Relaxed crystal structures

Cu6SnO8 (Fm-3m), relaxed in r2SCAN+U+rVV10:
{"group": "Fm-3m", "cell": {"a": 9.141}, "sites": [["Cu", "24d", 0, 0.25, 0.25], ["Sn", "4a", 0, 0, 0], ["O", "32f", 0.1391, 0.1391, 0.1391]]}

KCu3O4 (P4/mmm), relaxed in r2SCAN+U+rVV10:
{"group": "P4/mmm", "cell": {"a": 5.444, "c": 3.728}, "sites": [["K", "1d", 0.5, 0.5, 0.5], ["Cu", "1a", 0, 0, 0], ["Cu", "2f", 0, 0.5, 0], ["O", "4j", 0.2351, 0.2351, 0]]}

KCu3O4 (P4/mmm), relaxed in r2SCAN+U:
{"group": "P4/mmm", "cell": {"a": 5.448, "c": 3.887}, "sites": [["K", "1d", 0.5, 0.5, 0.5], ["Cu", "1a", 0, 0, 0], ["Cu", "2f", 0, 0.5, 0], ["O", "4j", 0.2353, 0.2353, 0]]}

KCu6O8 (C2/m), relaxed in r2SCAN+U+rVV10:
{"group": "C2/m", "cell": {"a": 10.645, "b": 10.719, "c": 5.912, "beta": 144.52}, "sites": [["K", "2d", 0, 0.5, 0.5], ["Cu", "2a", 0, 0, 0], ["Cu", "2b", 0, 0.5, 0], ["Cu", "4e", 0.25, 0.25, 0], ["Cu", "4g", 0, 0.249, 0], ["O", "8j", 0.1619, 0.1292, 0.1061], ["O", "8j", 0.1573, 0.3655, 0.0879]]}

TlCu3O4 (P4/mmm), relaxed in r2SCAN+U+rVV10:
{"group": "P4/mmm", "cell": {"a": 5.465, "c": 3.894}, "sites": [["Tl", "1a", 0, 0, 0], ["Cu", "1d", 0.5, 0.5, 0.5], ["Cu", "2e", 0, 0.5, 0.5], ["O", "4k", 0.2651, 0.2651, 0.5]]}

TlCu3O4 (P4/mmm), relaxed in r2SCAN+U+rVV10:
{"group": "P4/mmm", "cell": {"a": 5.43, "c": 7.281}, "sites": [["Tl", "1c", 0.5, 0.5, 0], ["Tl", "1d", 0.5, 0.5, 0.5], ["Cu", "2g", 0, 0, 0.1843], ["Cu", "4i", 0, 0.5, 0.2286], ["O", "8r", 0.2504, 0.2504, 0.2075]]}

Tl2Cu3SnO6 (P-3m1), relaxed in r2SCAN+U+rVV10:
{"group": "P-3m1", "cell": {"a": 6.026, "c": 5.651}, "sites": [["Sn", "1a", 0, 0, 0], ["Cu", "3e", 0.5, 0, 0], ["O", "6i", 0.176, 0.824, 0.1728], ["Tl", "2d", "1/3", "2/3", 0.5068]]}

K2Cu3SnO6 (P-3m1), relaxed in r2SCAN+U+rVV10:
{"group": "P-3m1", "cell": {"a": 5.963, "c": 5.77}, "sites": [["Sn", "1a", 0, 0, 0], ["Cu", "3e", 0.5, 0, 0], ["O", "6i", 0.175, 0.825, 0.174], ["K", "2d", "1/3", "2/3", 0.5234]]}

PbCu2O3 (C2/m), relaxed in r2SCAN+U+rVV10:
{"group": "C2/m", "cell": {"a": 11.423, "b": 5.635, "c": 5.365, "beta": 88.37}, "sites": [["Cu", "2a", 0, 0, 0], ["Cu", "2b", 0, 0.5, 0], ["Cu", "4e", 0.25, 0.25, 0], ["O", "4i", 0.2003, 0, 0.2324], ["O", "8j", 0.9035, 0.254, 0.1502], ["Pb", "4i", 0.3517, 0, 0.4722]]}

Tl2Cu7Sn2O12 (C2/m), relaxed in r2SCAN+U+rVV10:
{"group": "C2/m", "cell": {"a": 10.438, "b": 5.988, "c": 10.711, "beta": 105.07}, "sites": [["Cu", "2a", 0, 0, 0], ["Cu", "4i", 0.9311, 0, 0.2332], ["Cu", "8j", 0.183, 0.2481, 0.2219], ["Sn", "4i", 0.4302, 0, 0.2223], ["O", "4i", 0.2324, 0, 0.1281], ["O", "8j", 0.9952, 0.2252, 0.1332], ["O", "4i", 0.6309, 0, 0.3133], ["O", "8j", 0.3684, 0.2603, 0.3223], ["Tl", "4i", 0.8318, 0, 0.5026]]}

Tl4Cu11Sn3O18 (C2/m), relaxed in r2SCAN+U+rVV10:
{"group": "C2/m", "cell": {"a": 10.412, "b": 18.095, "c": 5.531, "beta": 87.85}, "sites": [["Sn", "4g", 0, 0.1698, 0], ["Sn", "2b", 0, 0.5, 0], ["Cu", "2a", 0, 0, 0], ["Cu", "4g", 0, 0.334, 0], ["Cu", "8j", 0.2492, 0.0812, 0.0239], ["Cu", "4e", 0.25, 0.25, 0], ["Cu", "4h", 0, 0.0708, 0.5], ["O", "8j", 0.0738, 0.0795, 0.1914], ["O", "8j", 0.0853, 0.2559, 0.1786], ["O", "8j", 0.0894, 0.4124, 0.1692], ["O", "8j", 0.8202, 0.163, 0.161], ["O", "4i", 0.8238, 0.5, 0.1905], ["Tl", "8j", 0.1704, 0.3434, 0.5116]]}

K2Cu7Sn2O12 (C2/m), relaxed in r2SCAN+U+rVV10:
{"group": "C2/m", "cell": {"a": 10.367, "b": 6.005, "c": 10.574, "beta": 99.21}, "sites": [["Cu", "2a", 0, 0, 0], ["Cu", "4i", 0.9087, 0, 0.2344], ["Cu", "8j", 0.1662, 0.2517, 0.2174], ["Sn", "4i", 0.4131, 0, 0.2198], ["O", "4i", 0.2241, 0, 0.1256], ["O", "8j", 0.9856, 0.2218, 0.1335], ["O", "4i", 0.6041, 0, 0.3092], ["O", "8j", 0.3402, 0.2542, 0.3219], ["K", "4i", 0.7932, 0, 0.5124]]}

RbCu3O4 (P4/mmm), relaxed in r2SCAN+U+rVV10:
{"group": "P4/mmm", "cell": {"a": 5.45, "c": 4.158}, "sites": [["Rb", "1d", 0.5, 0.5, 0.5], ["Cu", "1a", 0, 0, 0], ["Cu", "2f", 0, 0.5, 0], ["O", "4j", 0.2345, 0.2345, 0]]}

KCu3O4 (Cmmm), relaxed in r2SCAN+U+rVV10:
{"group": "Cmmm", "cell": {"a": 5.437, "b": 10.863, "c": 3.782}, "sites": [["K", "2a", 0, 0, 0], ["Cu", "2c", 0.5, 0, 0.5], ["Cu", "4j", 0, 0.242, 0.5], ["O", "8q", 0.2335, 0.3668, 0.5]]}

KCu3O4 (Pm-3n), relaxed in r2SCAN+U+rVV10:
{"group": "Pm-3n", "cell": {"a": 5.585}, "sites": [["K", "2a", 0, 0, 0], ["Cu", "6c", 0.25, 0, 0.5], ["O", "8e", 0.25, 0.25, 0.25]]}

NaCu3O4 (Pm-3n), relaxed in r2SCAN+U+rVV10:
{"group": "Pm-3n", "cell": {"a": 5.406}, "sites": [["Na", "2a", 0, 0, 0], ["Cu", "6c", 0.25, 0, 0.5], ["O", "8e", 0.25, 0.25, 0.25]]}
